Relaxed point defects in BiCa4Br5 (Cmmm)

Each is one defect in a periodic cell, named by the atoms that it adds and removes. Nearby atoms may have rearranged, and its site needn't be the most stable one. Unless it was free, the lattice is the bulk crystal's, which may come from another functional.

One Br vacancy (Bi5Br24Ca20, charge +1), relaxed in r2SCAN+rVV10:
49
Lattice="-3.0395 9.0647 5.9646 3.0395 9.0647 -5.9646 -12.1579 0 -5.9646" pbc="T T T"
Br -9.114 5.843 -8.951
Ca -9.108 8.655 -8.951
Br -6.114 9.028 -8.946
Ca -3.037 6.004 -5.968
Ca -6.071 9.086 -5.96
Bi -3.038 9.074 -5.966
Ca -0.002 9.089 -5.972
Bi -9.12 9.187 -6.015
Ca -3.04 12.14 -5.97
Br -12.105 12.201 -6.03
Br -6.132 12.184 -5.963
Br -9.132 15.042 -6.025
Bi -12.152 0.125 -5.923
Br -9.167 3.136 -5.922
Br -12.143 5.976 -5.907
Ca -9.099 6.045 -5.897
Br -6.094 5.997 -5.937
Ca -9.125 12.21 -5.503
Br -3.005 12.038 -3.06
Br -3.012 6.048 -2.993
Br -9.132 6.064 -2.975
Ca -9.113 9.012 -2.974
Ca -3.037 9.023 -2.99
Br 0.042 9.017 -2.99
Br -12.155 9.052 -2.987
Br -6.089 9.072 -2.989
Br -6.103 15.114 -2.979
Ca -6.072 18.089 -2.981
Br -6.105 2.974 -2.915
Br -9.141 12.033 -2.74
Ca 0.007 3.145 -0.47
Ca -3.041 12.142 -0.186
Ca -0.018 15.112 -0.075
Br -2.984 3.121 -0.017
Ca -9.097 6.027 0.031
Br -6.08 5.986 0
Ca -3.066 6.028 -0.039
Ca -12.145 9.109 0.001
Bi -9.119 9.081 0.008
Ca -6.077 9.086 -0.003
Bi -3.036 9.08 -0.018
Ca -0.009 9.107 -0.011
Br -6.077 12.163 -0.006
Br -3.022 15.06 -0.032
Ca -9.113 12.144 0.176
Br -3.007 12.034 2.732
Br -3.025 6.065 2.967
Ca -3.038 9.012 2.965
Br -6.063 9.072 2.983

One Br vacancy (Bi5Br24Ca20, charge -1), relaxed in r2SCAN+rVV10:
49
Lattice="-3.0395 9.0647 5.9646 3.0395 9.0647 -5.9646 -12.1579 0 -5.9646" pbc="T T T"
Br -9.083 6.152 -8.99
Ca -9.143 9.133 -8.952
Br -6.082 9.093 -8.95
Ca -3.042 9.059 -8.943
Br -9.134 12.097 -8.893
Br -9.011 3.061 -5.999
Ca -12.149 3.446 -5.972
Ca -9.118 5.957 -5.99
Br -6.047 5.951 -5.995
Ca -3.017 5.995 -5.968
Bi -9.189 9.047 -5.969
Bi -3.069 9.047 -5.967
Ca -6.121 9.057 -5.971
Ca -0.009 9.093 -5.956
Ca -9.242 12.119 -5.961
Br -6.13 12.146 -5.954
Ca -3.094 12.101 -5.969
Br -9.115 15.066 -5.936
Br -6.081 2.982 -2.986
Br -9.071 6.064 -2.962
Br -3.092 6.057 -3.015
Br -12.151 8.988 -2.99
Ca -9.137 9.044 -2.991
Ca -3.026 9.037 -2.99
Br -0.009 8.986 -2.984
Br -6.081 9.055 -2.987
Br -9.099 12.033 -2.982
Br -3.062 12.029 -2.993
Br -6.081 15.135 -2.989
Bi -0.005 0.22 -0.003
Br -3.152 3.058 0.017
Ca -3.035 5.947 0.016
Ca -9.145 5.993 -0.01
Br -6.115 5.956 0.028
Ca 0 8.138 -0.004
Bi -2.968 9.04 -0.009
Ca -12.159 9.094 -0.018
Bi -9.092 9.05 -0.003
Ca -6.034 9.051 -0.001
Ca -9.068 12.108 -0.007
Br -6.034 12.143 -0.025
Ca -2.926 12.114 -0.014
Br -0.004 12.338 -0.004
Br -3.046 15.062 -0.032
Ca -0.003 15.219 -0.004
Br -3.033 12.095 2.92
Br -3.078 6.148 3.018
Br -6.08 9.089 2.978
Ca -3.019 9.13 2.978

One Bi vacancy (Bi4Br25Ca20, charge +3), loosely relaxed in r2SCAN+rVV10:
49
Lattice="-3.0395 9.0647 5.9646 3.0395 9.0647 -5.9646 -12.1579 0 -5.9646" pbc="T T T"
Br -9.125 6.248 -9.176
Br -9.128 11.866 -9.184
Br -6.209 9.058 -9.081
Ca -9.131 9.058 -8.887
Br -9.205 3.034 -5.989
Br -6.109 5.971 -6.007
Ca -3.079 5.983 -6.02
Br -12.153 6.1 -5.967
Bi -9.145 9.058 -5.956
Ca -6.128 9.06 -5.959
Bi -3.116 9.06 -5.99
Ca -0.164 9.057 -5.963
Br -6.11 12.149 -6.013
Ca -3.08 12.136 -6.019
Br -9.199 15.083 -5.986
Ca -9.063 5.989 -5.775
Ca -9.061 12.127 -5.777
Br -2.989 6.078 -3.053
Br 0.107 9.058 -3.109
Br -6.078 2.972 -2.983
Ca -9.075 9.059 -2.962
Br -6.078 9.058 -2.985
Ca -3.08 9.06 -3.003
Br -2.993 12.039 -3.05
Br -6.079 15.148 -2.983
Br -9.162 6.078 -2.915
Br -12.264 9.061 -2.858
Br -9.165 12.039 -2.917
Ca -3.094 5.988 -0.189
Ca -3.093 12.13 -0.185
Br -2.956 3.033 0.007
Ca -0.003 3.342 -0.021
Br -6.045 5.974 0.043
Ca -11.974 9.061 -0.006
Bi -9.041 9.061 0.016
Ca -6.037 9.06 -0.012
Bi -3.013 9.058 -0.013
Ca 0.002 9.059 -0.005
Br 0.001 12.017 -0.002
Br -6.047 12.145 0.036
Ca 0.004 14.775 -0.012
Br -2.951 15.084 0.008
Ca -9.075 5.99 0.055
Ca -9.074 12.129 0.052
Ca -3.024 9.061 2.917
Ca -9.117 9.06 2.971
Br -5.942 9.061 3.112
Br -3.024 6.247 3.187
Br -3.03 11.878 3.174

One Bi vacancy (Bi4Br25Ca20, charge +1), loosely relaxed in r2SCAN+rVV10:
49
Lattice="-3.0395 9.0647 5.9646 3.0395 9.0647 -5.9646 -12.1579 0 -5.9646" pbc="T T T"
Ca -9.118 9.06 -9.133
Br -9.114 11.98 -9.054
Br -9.115 6.141 -9.05
Br -6.138 9.068 -9.021
Bi -9.124 9.061 -6.076
Br -9.168 3.054 -5.999
Ca -9.13 6.002 -5.957
Br -6.095 5.963 -5.988
Ca -3.049 6.004 -5.963
Ca -6.075 9.059 -5.974
Ca 0.061 9.057 -5.959
Ca -9.13 12.118 -5.961
Ca -3.048 12.118 -5.963
Br -6.095 12.157 -5.991
Ca -12.154 15.107 -5.968
Br -9.165 15.068 -5.988
Bi -3.01 9.062 -5.948
Br -6.077 2.969 -2.987
Br -9.132 6.08 -3.005
Br -3.021 6.081 -2.97
Ca -9.098 9.058 -3.039
Br -6.078 9.062 -2.985
Br 0.055 9.061 -3.038
Br -9.134 12.037 -3.005
Br -3.021 12.039 -2.965
Br -6.081 15.152 -2.983
Br -12.209 9.053 -2.936
Ca -3.057 9.062 -2.933
Br -2.988 3.049 0.007
Ca -0.002 3.008 -0.007
Br 0.001 5.923 -0.004
Ca -9.107 6.006 -0.006
Br -6.061 5.965 0.02
Ca -3.027 5.997 -0.014
Ca -12.218 9.063 -0.014
Bi -9.141 9.059 -0.029
Ca -6.081 9.062 0.004
Ca 0.002 9.059 -0.005
Ca -9.108 12.113 -0.009
Ca -3.026 12.117 -0.008
Br -6.06 12.154 0.019
Br 0.002 12.193 -0.008
Br -2.987 15.067 0.022
Bi -3.031 9.058 0.105
Ca -9.115 9.061 2.975
Br -6.016 9.05 3.049
Br -3.039 6.134 3.077
Br -3.035 11.975 3.073
Ca -3.034 9.054 3.16

One Bi vacancy (Bi4Br25Ca20, charge -1, atomic moments summing to 0.6 μB), loosely relaxed in r2SCAN+rVV10:
49
Lattice="-3.0395 9.0647 5.9646 3.0395 9.0647 -5.9646 -12.1579 0 -5.9646" pbc="T T T"
Ca -9.047 9.016 -9.381
Br -9.122 6.058 -8.986
Br -6.051 9.063 -8.966
Br -9.117 11.987 -9.049
Bi -9.106 9.053 -6.166
Br -9.074 3.114 -5.994
Ca -9.135 6.001 -6.006
Br -6.06 5.972 -5.987
Ca -3.022 6.008 -5.954
Ca -6.048 9.054 -5.986
Ca 0.181 9.055 -5.972
Ca -9.139 12.103 -6.024
Ca -3.024 12.108 -5.957
Br -12.153 12.212 -5.97
Br -6.065 12.151 -5.989
Br -9.067 14.989 -6.02
Bi -2.968 9.061 -5.928
Ca -12.156 15.219 -5.931
Ca -9.121 9.064 -3.079
Br -6.073 2.976 -2.985
Br -9.107 6.092 -3.031
Br -12.197 9.063 -2.967
Br -6.077 9.06 -2.987
Br 0.042 9.054 -3.007
Br -9.107 12.032 -3.039
Br -6.082 15.141 -2.988
Br -3.049 6.086 -2.933
Ca -3.034 9.054 -2.894
Br -3.048 12.027 -2.942
Ca 0.001 2.899 -0.042
Br -3.088 3.13 0.047
Br -0.002 5.906 -0.002
Ca -9.13 6.011 -0.017
Br -6.09 5.968 0.017
Ca -12.335 9.063 -0.002
Bi -9.186 9.057 -0.045
Ca -6.106 9.067 0.012
Ca 0.001 9.06 -0.004
Ca -9.133 12.111 -0.02
Br -6.094 12.149 0.015
Ca -3.02 12.115 0.032
Br -3.081 15.003 0.021
Ca -3.016 6.015 0.052
Bi -3.049 9.064 0.193
Ca -9.117 9.059 2.978
Br -6.103 9.056 2.992
Br -3.032 12.06 3.012
Br -3.038 6.131 3.076
Ca -3.107 9.102 3.406

One Bi vacancy (Bi4Br25Ca20, charge +2, atomic moments summing to 0.2 μB), loosely relaxed in r2SCAN+rVV10:
49
Lattice="-3.0395 9.0647 5.9646 3.0395 9.0647 -5.9646 -12.1579 0 -5.9646" pbc="T T T"
Br -9.115 6.178 -9.086
Br -6.172 9.062 -9.053
Br -9.117 11.942 -9.089
Ca -9.122 9.06 -9.037
Br -9.191 3.034 -5.999
Br -6.1 5.967 -5.999
Ca -3.067 5.994 -5.981
Bi -9.132 9.06 -6.035
Ca -6.093 9.06 -5.969
Bi -3.053 9.06 -5.962
Ca -0.051 9.056 -5.96
Ca -3.066 12.125 -5.983
Br -6.101 12.152 -6.005
Ca -12.153 14.946 -5.968
Br -9.187 15.087 -5.994
Ca -9.096 5.991 -5.903
Ca -9.095 12.127 -5.905
Br 0.08 9.059 -3.07
Br -6.077 2.966 -2.987
Br -9.142 6.082 -2.982
Br -3.011 6.083 -2.991
Ca -9.082 9.057 -3.008
Br -6.077 9.06 -2.986
Ca -3.073 9.06 -2.963
Br -9.144 12.035 -2.983
Br -3.013 12.036 -2.989
Br -6.079 15.154 -2.985
Br -12.234 9.056 -2.903
Ca -3.06 5.99 -0.068
Ca -3.06 12.128 -0.066
Br -2.968 3.031 0.019
Ca -0.002 3.172 -0.008
Ca -9.088 5.995 0.011
Br -6.054 5.969 0.032
Br 0.001 6.005 -0.004
Ca -12.1 9.062 -0.013
Bi -9.102 9.058 -0.01
Ca -6.066 9.062 -0.002
Ca 0.002 9.061 -0.004
Ca -9.088 12.122 0.008
Br 0.002 12.114 -0.006
Br -6.055 12.151 0.028
Br -2.964 15.086 0.024
Bi -3.023 9.058 0.062
Ca -9.117 9.06 2.976
Br -3.038 6.175 3.113
Br -5.982 9.056 3.08
Ca -3.032 9.057 3.064
Br -3.039 11.939 3.109

One Bi vacancy (Bi4Br25Ca20, charge -2, atomic moments summing to 0.3 μB), loosely relaxed in r2SCAN+rVV10:
49
Lattice="-3.0395 9.0647 5.9646 3.0395 9.0647 -5.9646 -12.1579 0 -5.9646" pbc="T T T"
Ca -9.054 9.007 -9.422
Br -9.127 11.981 -9.052
Br -9.119 6.042 -8.992
Br -6.047 9.038 -8.976
Bi -9.11 9.048 -6.185
Ca -12.132 2.905 -6.003
Br -9.056 3.106 -5.993
Ca -9.12 5.987 -6.008
Br -6.055 5.982 -5.975
Ca -6.06 9.011 -5.996
Ca 0.165 9.017 -5.953
Ca -9.17 12.087 -6.047
Ca -3.027 12.108 -5.962
Br -6.061 12.151 -6.005
Br -9.042 14.965 -6.033
Br -12.142 5.905 -5.947
Ca -3.035 5.983 -5.935
Bi -2.972 9.057 -5.924
Ca -9.119 9.06 -3.094
Br -9.103 12.031 -3.056
Br -6.075 2.977 -2.983
Br -9.091 6.086 -3.026
Br 0.019 9.047 -2.987
Br -12.174 9.068 -2.988
Br -6.077 9.06 -2.987
Br -6.08 15.141 -2.988
Br -3.053 6.089 -2.916
Ca -3.036 9.058 -2.878
Br -3.062 12.031 -2.947
Bi -9.184 9.061 -0.052
Ca -9.127 6.013 -0.011
Br -6.094 5.968 0.033
Ca -12.315 9.1 -0.022
Ca -6.1 9.106 0.023
Ca 0.004 9.06 -0.004
Ca -9.12 12.134 -0.037
Br -6.099 12.136 0.002
Ca -3.034 12.133 0.034
Br -0.013 12.213 -0.027
Br -3.099 15.014 0.019
Ca -0.023 15.212 0.03
Br -3.113 3.153 0.058
Ca -2.986 6.03 0.074
Bi -3.045 9.072 0.214
Ca -9.117 9.059 2.974
Br -6.108 9.083 3.003
Br -3.034 12.076 3.018
Br -3.03 6.137 3.078
Ca -3.101 9.112 3.452

One Ca vacancy (Bi5Br25Ca19, charge -2), relaxed in r2SCAN+rVV10:
49
Lattice="-3.0395 9.0647 5.9646 3.0395 9.0647 -5.9646 -12.1579 0 -5.9646" pbc="T T T"
Br -9.102 6.14 -8.957
Ca -9.117 9.215 -8.967
Br -6.049 9.068 -8.93
Br -9.073 12.095 -8.699
Bi -12.153 0.185 -5.966
Br -8.903 3.081 -5.972
Ca -9.272 5.901 -6.006
Br -6.026 5.949 -5.966
Ca -2.994 5.975 -5.956
Ca -12.153 9.013 -5.966
Bi -9.104 8.992 -5.959
Ca -6.077 8.989 -5.968
Bi -3.028 9.026 -5.975
Ca 0.051 9.204 -5.972
Ca -3.077 12.102 -5.986
Ca -12.154 15.202 -5.965
Ca -9.15 12.091 -5.9
Br -6.078 12.121 -5.889
Br -9.108 15.04 -5.869
Br -6.077 2.953 -2.984
Br -9.106 6.033 -2.965
Br -3.046 6.036 -3.003
Ca -9.122 9.008 -2.981
Br -6.074 9.02 -2.984
Ca -3.026 9.011 -2.989
Br -12.134 9.105 -2.985
Br -0.014 9.109 -2.984
Br -3.104 12.006 -3.021
Br -6.075 15.115 -2.983
Ca -6.076 18.1 -2.985
Br -9.041 12.003 -2.948
Br -6.071 12.123 -0.083
Ca -2.999 12.094 -0.071
Br -3.04 15.044 -0.094
Br -3.247 3.085 -0.004
Ca -2.882 5.906 0.04
Ca -9.155 5.974 -0.01
Br -6.121 5.951 0.006
Br 0.003 6.06 -0.005
Bi -9.119 9.026 0.005
Ca -6.07 8.992 -0.002
Bi -3.044 8.998 -0.008
Ca -12.199 9.199 0.003
Ca -9.073 12.102 0.015
Br 0.004 12.2 -0.009
Br -3.069 12.097 2.729
Br -3.047 6.142 2.988
Br -6.099 9.075 2.962
Ca -3.034 9.217 2.999

One Ca vacancy (Bi5Br25Ca19, charge -1, atomic moments summing to 0.6 μB), loosely relaxed in r2SCAN+rVV10:
49
Lattice="-3.0395 9.0647 5.9646 3.0395 9.0647 -5.9646 -12.1579 0 -5.9646" pbc="T T T"
Br -6.07 9.057 -8.959
Br -9.1 6.138 -8.942
Ca -9.109 9.148 -8.901
Br -9.091 12 -8.828
Br -8.94 3.04 -5.986
Br -6.077 5.942 -5.976
Ca -6.094 8.988 -5.969
Bi -3.069 9.02 -5.976
Ca -0.049 9.171 -5.979
Ca -9.13 12.094 -5.981
Ca -3.05 12.097 -5.994
Br -12.148 12.192 -5.98
Ca -9.278 5.878 -5.931
Ca -3.034 5.969 -5.945
Bi -9.118 8.983 -5.943
Br -6.082 12.126 -5.924
Br -9.156 15.075 -5.906
Ca -12.173 15.087 -5.841
Br -6.067 2.948 -2.998
Br -3.043 6.044 -2.99
Ca -9.111 9.023 -2.98
Br -6.075 9.004 -2.994
Ca -3.037 9.016 -2.998
Br -12.149 9.082 -2.973
Br 0.007 9.095 -3.011
Br -9.07 12.012 -3.007
Br -3.082 12.017 -3.027
Br -6.076 15.114 -2.977
Ca -6.07 18.1 -2.989
Br -9.116 6.039 -2.936
Br -6.073 12.126 -0.08
Ca -3.021 12.105 -0.09
Br -3.009 15.092 -0.071
Bi 0.009 0.21 -0.024
Br -3.192 3.052 0.047
Br -6.064 5.941 0.026
Ca -9.12 5.971 0.013
Br -0.01 6.014 0.014
Bi -9.076 9.023 -0.002
Ca -6.047 8.995 -0.014
Bi -3.032 9.003 -0.038
Ca 0 8.967 -0.007
Ca -12.095 9.181 -0.004
Ca -9.09 12.101 -0.015
Ca -2.896 5.903 0.054
Br -3.055 12.197 2.723
Ca -3.034 9.367 2.903
Br -6.074 9.082 2.974
Br -3.034 6.346 3.179

One interstitial Br atom (Bi5Br26Ca20, charge -1), relaxed in r2SCAN+rVV10:
51
Lattice="-3.0395 9.0647 5.9646 3.0395 9.0647 -5.9646 -12.1579 0 -5.9646" pbc="T T T"
Br -9.134 6.046 -8.959
Br -6.13 8.914 -8.945
Ca -9.105 9.036 -8.944
Br -9.111 12.016 -8.949
Ca -3.023 5.995 -6.099
Br -9.173 3.088 -6.043
Ca -9.123 5.981 -5.969
Bi -9.141 9.039 -5.978
Ca 0.006 9.01 -5.992
Ca -6.095 9.072 -5.981
Bi -3.038 9.062 -6.004
Ca -3.115 12.123 -5.995
Ca -12.133 15.042 -5.973
Br -9.126 15.023 -5.987
Br -6.065 5.942 -5.936
Ca -9.138 12.106 -5.914
Br -6.148 12.166 -5.699
Br -3.811 2.4 -3.71
Br -2.816 12.017 -3.05
Br -6.187 15.32 -3.062
Ca -5.859 0.215 -3.017
Br -9.213 6.139 -3.002
Br -3.04 6.078 -3.041
Br -12.166 9.032 -2.987
Br -6.07 9.01 -3
Ca -3.064 9.041 -3.008
Br -0.007 8.994 -2.991
Ca -9.083 9.125 -3
Br -9.229 12.061 -2.987
Br -7.074 3.008 -2.843
Br -5.916 12.295 -0.953
Br -6.092 5.933 -0.071
Br -0.028 5.953 -0.054
Ca -3.059 12.107 -0.074
Ca -0.017 3.035 -0.023
Br -3.045 3.072 -0.012
Ca -9.109 6.024 -0.022
Ca -3.101 5.983 -0.044
Bi -3.081 9.047 -0.018
Ca -0.017 9.036 0.001
Ca -12.157 9.102 0.031
Bi -9.15 9.064 -0.036
Br -0.015 12.131 -0.018
Bi -0.002 18.103 -0.003
Br -3.019 14.989 0.131
Ca -6.117 9.431 0.25
Ca -8.962 12.118 0.346
Br -2.875 5.981 2.958
Ca -3.018 8.957 2.971
Br -3.026 11.969 2.952
Br -5.964 8.213 3.061

One interstitial Bi atom (Bi6Br25Ca20, charge +1), loosely relaxed in r2SCAN+rVV10:
51
Lattice="-3.0395 9.0647 5.9646 3.0395 9.0647 -5.9646 -12.1579 0 -5.9646" pbc="T T T"
Br -9.19 11.95 -9.115
Ca -9.092 8.906 -8.936
Br -6.062 8.981 -8.939
Ca -2.998 9.044 -8.865
Br -8.893 5.842 -8.774
Ca -9.05 12.199 -6.309
Bi -9.109 9.136 -5.977
Ca -6.063 9.132 -5.952
Br -9.018 15.153 -6.013
Ca -3.153 5.844 -5.94
Br -6.244 6.156 -5.92
Bi -3.042 8.933 -5.901
Ca -0.015 8.877 -5.918
Ca -12.133 9.046 -5.929
Br -12.04 12.129 -5.914
Br -6.059 12.238 -5.917
Ca -12.127 15.018 -5.899
Bi -12.168 18.064 -5.941
Br -9.357 3.169 -5.77
Ca -9.271 6.111 -5.746
Ca -3.043 12.025 -5.73
Bi -4.658 2.803 -4.544
Br -8.718 12.13 -3.429
Br -3.139 5.849 -2.965
Ca -8.968 9.201 -3.019
Br -6.181 15.195 -3.003
Br 0.044 8.805 -2.937
Br -6.031 8.929 -2.935
Ca -2.988 8.853 -2.93
Br -12.047 9.252 -2.9
Br -2.707 11.869 -2.913
Br -9.156 6.289 -2.793
Br -6.724 2.96 -2.603
Ca -9.837 12.628 -0.996
Br -5.642 12.101 -0.772
Br -3.115 2.994 -0.102
Ca -0.152 3.004 -0.11
Bi -2.984 8.95 0.046
Bi -9.093 9.558 0.006
Ca -2.857 12.028 0.021
Br -6.103 5.948 0.107
Ca -3.07 5.906 0.107
Br -0.051 5.938 0.051
Ca -9.056 6.092 0.102
Ca -5.983 9.049 0.093
Ca -12.19 9.139 0.066
Br -2.979 14.928 0.127
Ca -2.994 8.924 3.012
Br -3.147 11.922 2.954
Br -2.914 5.951 3.057
Br -6.042 8.56 3.054

One interstitial Bi atom (Bi6Br25Ca20, charge +3), loosely relaxed in r2SCAN+rVV10:
51
Lattice="-3.0395 9.0647 5.9646 3.0395 9.0647 -5.9646 -12.1579 0 -5.9646" pbc="T T T"
Bi -9.084 9.083 -11.866
Br -6.046 9.179 -9.026
Br -9.202 12.104 -9.025
Ca -3.11 9.001 -8.91
Ca -9.168 9.131 -8.899
Br -9.104 6.136 -8.819
Br -6.112 12.2 -6.236
Ca -6.145 9.149 -6.102
Ca -3.064 12.071 -6.112
Ca -9.174 12.209 -6.115
Br -9.087 3.125 -5.956
Br -9.026 15.156 -5.955
Ca -9.153 6.075 -5.919
Bi -9.222 9.131 -5.947
Bi -3.067 9.094 -5.945
Br -6.135 6.082 -5.806
Ca -3.086 6.11 -5.787
Ca -0.006 9.067 -5.764
Ca -12.186 15.083 -5.744
Br -6.116 9.745 -3.267
Br -5.921 2.947 -3.121
Br -9.284 12.264 -3.055
Ca -9.138 9.404 -3.027
Ca -3.081 9.372 -2.998
Br -2.92 12.193 -2.972
Br -12.128 9.066 -2.913
Br -8.698 6.307 -2.792
Br -3.526 6.263 -2.76
Br -0.162 9.032 -2.799
Br -6.289 15.195 -2.846
Ca -6.117 7.337 -1.824
Br -6.111 12.442 -0.609
Ca -9.142 12.265 -0.156
Br -3.057 3.045 -0.139
Ca -0.02 3.078 -0.06
Ca -3.064 12.226 -0.095
Br -0.13 6.045 0.037
Bi -3.674 9.006 0.015
Ca -12.104 9.133 0.03
Bi -8.528 9.056 -0.025
Ca -0.112 9.124 0.101
Br -0.108 12.142 0.086
Ca -9.139 5.924 0.31
Ca -3.08 5.859 0.379
Br -3.093 15.054 0.383
Br -6.105 5.756 0.544
Bi -6.102 10.232 1.353
Br -3.273 11.896 2.895
Ca -3.002 8.91 3.079
Br -2.857 5.992 3.195
Br -6.042 8.211 3.362

One interstitial Bi atom (Bi6Br25Ca20, charge -1), loosely relaxed in r2SCAN+rVV10:
51
Lattice="-3.0395 9.0647 5.9646 3.0395 9.0647 -5.9646 -12.1579 0 -5.9646" pbc="T T T"
Ca -8.968 8.317 -9.198
Br -6.028 8.893 -8.899
Br -9.124 5.607 -8.614
Br -9.035 12.658 -8.561
Ca 0.219 8.721 -6.125
Bi -9.103 9.096 -6.135
Ca -3.129 12.102 -6.07
Ca -3.09 5.985 -6.029
Ca -6.034 9.05 -5.973
Ca -12.154 9.067 -5.967
Ca -9.205 5.966 -5.863
Bi -2.948 9.048 -5.94
Br -6.055 12.14 -5.866
Br -6.074 6.011 -5.835
Ca -9.159 12.176 -5.747
Br -8.8 15.005 -5.662
Bi -12.298 1.447 -5.553
Br -8.84 3.191 -5.6
Br -12.204 6.101 -5.577
Ca 0.512 11.707 -3.453
Br -3.073 6.038 -3.076
Br -2.666 11.904 -3.088
Ca -6.077 0 -2.982
Br -6.093 2.987 -2.984
Br -0.023 8.799 -3.003
Br -6.076 9.068 -2.986
Ca -9.073 9.179 -3.046
Br -12.131 9.333 -2.966
Br -6.056 15.143 -2.99
Br -9.483 6.228 -2.883
Ca -3.08 8.952 -2.93
Br -9.08 12.091 -2.897
Ca -12.663 6.423 -2.516
Br 0.054 12.032 -0.393
Br -3.315 14.939 -0.362
Bi 0.145 16.679 -0.416
Br -3.347 3.124 -0.309
Ca -2.987 5.953 -0.228
Br -6.092 5.99 -0.107
Br -6.08 12.121 -0.135
Ca -2.947 12.165 -0.107
Bi -9.205 9.083 -0.03
Ca -6.118 9.082 0.002
Ca -9.017 6.028 0.097
Ca -9.065 12.148 0.056
Bi -3.049 9.034 0.16
Ca -12.373 9.41 0.153
Br -3.114 5.473 2.586
Br -3.029 12.518 2.646
Br -6.125 9.236 2.927
Ca -3.184 9.807 3.227

One interstitial Bi atom (Bi6Br25Ca20, charge -3), loosely relaxed in r2SCAN+rVV10:
51
Lattice="-3.0395 9.0647 5.9646 3.0395 9.0647 -5.9646 -12.1579 0 -5.9646" pbc="T T T"
Br -9.113 6.036 -9.002
Br -6.191 8.872 -8.993
Ca -9.228 9.001 -8.981
Br -8.991 11.971 -8.958
Ca -0.039 9.055 -6.516
Ca -3.078 6.066 -6.197
Br -9.155 15.065 -6.056
Ca -9.067 5.917 -6.015
Bi -9.138 8.982 -6.016
Bi -3.049 9.053 -6.028
Ca -6.092 9.23 -6.01
Ca -9.16 12.112 -6.002
Br -6.251 12.198 -5.922
Br -9.225 3.054 -5.835
Br -6.055 5.84 -5.838
Br -3.108 12.215 -3.593
Br -9.288 12.063 -3.15
Br -6.447 15.199 -3.154
Br -6.084 9.1 -3.072
Bi -3.315 2.067 -3.005
Br -9.206 6.166 -3.041
Br -2.983 6.318 -3.029
Br -12.14 9.014 -3.026
Br -0.054 9.112 -2.996
Ca -9.083 9.192 -3.036
Ca -3.071 9.404 -3.048
Br -7.188 2.928 -2.906
Br -6.134 12.343 -0.935
Ca -5.55 3.021 -0.527
Br -6.024 5.95 -0.448
Br 0.087 12.149 -0.214
Ca -9.128 6.015 -0.098
Br 0.02 6.016 -0.105
Ca -2.993 6.194 -0.064
Ca -12.202 9.106 -0.052
Bi -9.15 9.128 -0.071
Ca -0.108 14.99 -0.084
Ca -0.025 3.037 0.025
Ca -0.042 9.187 -0.031
Bi -3.109 9.33 -0.032
Bi -0.075 18.062 -0.017
Br -3.151 14.786 0.261
Ca -6.137 8.903 0.464
Br -2.858 3.364 0.626
Ca -8.479 12.07 0.806
Ca -4.073 12.138 1.094
Ca -9.135 9.067 2.919
Br -2.614 6.145 2.953
Br -5.988 7.376 2.988
Ca -3.187 9.031 2.968
Br -2.246 12.006 3.202

One interstitial Bi atom (Bi6Br25Ca20, charge +2, atomic moments summing to 0.6 μB), loosely relaxed in r2SCAN+rVV10:
51
Lattice="-3.0395 9.0647 5.9646 3.0395 9.0647 -5.9646 -12.1579 0 -5.9646" pbc="T T T"
Bi -9.095 9.073 -11.878
Br -6.075 9.177 -8.998
Br -9.199 12.095 -9.002
Ca -9.162 9.122 -8.924
Ca -3.107 9.074 -8.899
Br -9.103 6.132 -8.835
Br -6.125 12.2 -6.196
Ca -6.13 9.142 -6.074
Ca -3.064 12.081 -6.085
Ca -9.182 12.19 -6.085
Bi -9.2 9.112 -5.954
Br -9.081 15.122 -5.958
Br -9.105 3.125 -5.941
Ca -9.125 6.06 -5.917
Br -6.124 6.074 -5.9
Bi -3.063 9.094 -5.937
Ca -3.103 6.103 -5.804
Ca -0.002 9.061 -5.816
Ca -12.198 15.076 -5.772
Br -6.114 9.783 -3.243
Br -6.053 2.998 -3.06
Ca -3.029 9.338 -2.983
Ca -9.185 9.375 -3.021
Br -9.29 12.242 -3.037
Br -0.092 9.039 -2.86
Br -12.157 9.069 -2.929
Br -2.911 12.17 -2.942
Br -6.3 15.236 -2.866
Br -8.557 6.328 -2.796
Br -3.655 6.273 -2.78
Ca -6.104 7.55 -1.582
Br -6.116 12.431 -0.648
Br -3.051 3.055 -0.117
Ca -0.006 3.061 -0.054
Ca -9.149 12.244 -0.104
Bi -3.365 9 0.006
Ca -12.126 9.119 0.032
Bi -8.838 9.06 -0.025
Ca -3.077 12.185 -0.032
Br -0.052 6.008 0.052
Ca -0.102 9.101 0.074
Br -0.085 12.147 0.066
Ca -9.181 5.941 0.279
Ca -3.023 5.891 0.34
Br -3.106 15.04 0.364
Br -6.107 5.762 0.596
Bi -6.111 10.018 1.113
Br -3.137 11.96 2.955
Ca -3.039 8.969 3.059
Br -2.87 6.02 3.175
Br -6.065 8.183 3.32
